Relaxed crystal structures

Ba3Mn2O7 (I4/mmm), relaxed in r2SCAN+U:
{"group": "I4/mmm", "cell": {"a": 3.922, "c": 21.096}, "sites": [["Ba", "2a", 0, 0, 0], ["Ba", "4e", 0, 0, 0.1828], ["Mn", "4e", 0, 0, 0.4061], ["O", "2b", 0, 0, 0.5], ["O", "4e", 0, 0, 0.3165], ["O", "8g", 0, 0.5, 0.0946]]}

SnV6O12 (I4/m), relaxed in r2SCAN+U:
{"group": "I4/m", "cell": {"a": 9.761, "c": 9.033}, "sites": [["Sn", "4e", 0, 0, 0.2485], ["V", "8h", 0.3544, 0.1738, 0], ["V", "16i", 0.3573, 0.1713, 0.3372], ["O", "8h", 0.1556, 0.2018, 0], ["O", "16i", 0.152, 0.1903, 0.3261], ["O", "8h", 0.5465, 0.1699, 0], ["O", "16i", 0.5394, 0.1621, 0.3324]]}

V3O6(AsO4) (P-4), relaxed in r2SCAN+U:
{"group": "P-4", "cell": {"a": 6.238, "c": 4.413}, "sites": [["V", "1a", 0, 0, 0], ["V", "2g", 0, 0.5, 0.311], ["As", "1c", 0.5, 0.5, 0], ["O", "2g", 0, 0.5, 0.6687], ["O", "4h", 0.2154, 0.0592, 0.7792], ["O", "4h", 0.2893, 0.4377, 0.2215]]}
